Relaxed surfaces of NiPt3Zn4 (I4/mmm)

Miller indices refer to the conventional cell with roughly a = 5.6 Å, c = 6.8 Å. A slab's termination, or an adsorbate's site, needn't be the most stable one. Unless it was free, the lattice is the bulk crystal's, which may come from another functional.

A (101) slab (2 Ni, 6 Pt and 8 Zn atoms), relaxed in RPBE with the first 8 atoms held:
16
Lattice="5.3703 0 0 2.3225 4.8421 0 0 0 20.8889" pbc="T T F"
Zn 6.481 2.391 5.755
Zn 4.959 4.81 5.755
Pt 3.774 2.375 5.916
Ni 7.639 4.808 6.016
Pt 1.524 0.959 8.083
Zn 4.209 0.959 8.083
Zn 2.685 3.38 8.083
Pt 5.37 3.38 8.083
Ni 3.051 1.92 10.288
Zn 5.751 1.915 10.27
Pt 6.878 4.33 10.311
Zn 4.214 4.357 10.27
Pt 0.791 0.498 12.438
Pt 4.592 2.89 12.398
Zn 3.44 0.496 12.601
Zn 1.935 2.887 12.601

A (101) slab (2 Ni, 6 Pt and 8 Zn atoms), relaxed in RPBE with the first 8 atoms held:
16
Lattice="5.3703 0 0 2.3225 4.8421 0 0 0 20.8889" pbc="T T F"
Zn 3.435 0.489 5.781
Zn 1.926 2.886 5.781
Pt 0.784 0.493 5.925
Pt 4.584 2.885 5.953
Ni 3.048 1.918 8.083
Zn 5.733 1.918 8.083
Zn 4.209 4.339 8.083
Pt 6.894 4.339 8.083
Pt 1.51 0.95 10.288
Zn 4.181 0.974 10.253
Zn 2.686 3.349 10.253
Pt 5.391 3.393 10.324
Ni 7.613 4.792 12.315
Pt 3.756 2.364 12.445
Zn 6.468 2.373 12.624
Zn 4.937 4.806 12.624

A (101) slab with C added as an adsorbate (1 C, 2 Ni, 6 Pt and 8 Zn atoms), relaxed in RPBE with the first 8 atoms held:
17
Lattice="5.3703 0 0 2.3225 4.8421 0 0 0 20.8889" pbc="T T F"
Zn 3.435 0.489 5.781
Zn 1.926 2.886 5.781
Pt 0.784 0.493 5.925
Pt 4.584 2.885 5.953
Ni 3.048 1.918 8.083
Zn 5.733 1.918 8.083
Zn 4.209 4.339 8.083
Pt 6.894 4.339 8.083
Zn 2.721 3.368 10.232
Pt 1.547 0.968 10.304
Zn 4.222 1.002 10.257
Pt 5.418 3.409 10.34
Ni 0.154 0.035 12.442
Zn 2.792 0.099 12.624
Zn 1.305 2.501 12.621
Pt 3.932 2.591 12.599
C 4.771 1.176 13.53

A (101) slab with C added as an adsorbate (1 C, 2 Ni, 6 Pt and 8 Zn atoms), relaxed in RPBE with the first 8 atoms held:
17
Lattice="5.3703 0 0 2.3225 4.8421 0 0 0 20.8889" pbc="T T F"
Zn 6.481 2.391 5.755
Zn 4.959 4.81 5.755
Pt 3.774 2.375 5.916
Ni 7.639 4.808 6.016
Pt 1.524 0.959 8.083
Zn 4.209 0.959 8.083
Zn 2.685 3.38 8.083
Pt 5.37 3.38 8.083
Ni 3.017 1.938 10.298
Zn 5.709 1.894 10.284
Zn 4.182 4.341 10.253
Pt 6.875 4.283 10.333
Zn 3.227 0.438 12.434
Pt 4.405 2.841 12.54
Pt 0.598 0.441 12.599
Zn 1.853 2.917 12.732
C 5.626 1.948 13.741

A (101) slab with CH3 added as an adsorbate (1 C, 3 H, 2 Ni, 6 Pt and 8 Zn atoms), relaxed in RPBE with the first 8 atoms held:
20
Lattice="5.3703 0 0 2.3225 4.8421 0 0 0 20.8889" pbc="T T F"
Zn 3.435 0.489 5.781
Zn 1.926 2.886 5.781
Pt 0.784 0.493 5.925
Pt 4.584 2.885 5.953
Ni 3.048 1.918 8.083
Zn 5.733 1.918 8.083
Zn 4.209 4.339 8.083
Pt 6.894 4.339 8.083
Pt 1.502 0.945 10.28
Zn 4.166 0.98 10.28
Zn 2.684 3.333 10.28
Pt 5.347 3.366 10.295
Ni 7.67 4.829 12.318
Zn 6.512 2.417 12.537
Zn 5 4.831 12.538
Pt 3.828 2.417 12.658
C 3.558 2.267 14.766
H 2.72 1.632 15.082
H 4.484 1.853 15.186
H 3.396 3.278 15.163

A (101) slab with CH3 added as an adsorbate (1 C, 3 H, 2 Ni, 6 Pt and 8 Zn atoms), relaxed in RPBE with the first 8 atoms held:
20
Lattice="5.3703 0 0 2.3225 4.8421 0 0 0 20.8889" pbc="T T F"
Zn 6.481 2.391 5.755
Zn 4.959 4.81 5.755
Pt 3.774 2.375 5.916
Ni 7.639 4.808 6.016
Pt 1.524 0.959 8.083
Zn 4.209 0.959 8.083
Zn 2.685 3.38 8.083
Pt 5.37 3.38 8.083
Ni 3.054 1.922 10.269
Zn 5.763 1.896 10.297
Pt 6.903 4.345 10.29
Zn 4.202 4.377 10.297
Pt 4.533 2.856 12.4
Zn 3.389 0.462 12.507
Zn 1.882 2.856 12.507
Pt 0.708 0.449 12.648
C 0.98 0.63 14.76
H 1.93 1.09 15.059
H 5.527 1.236 15.159
H 3.259 4.459 15.181
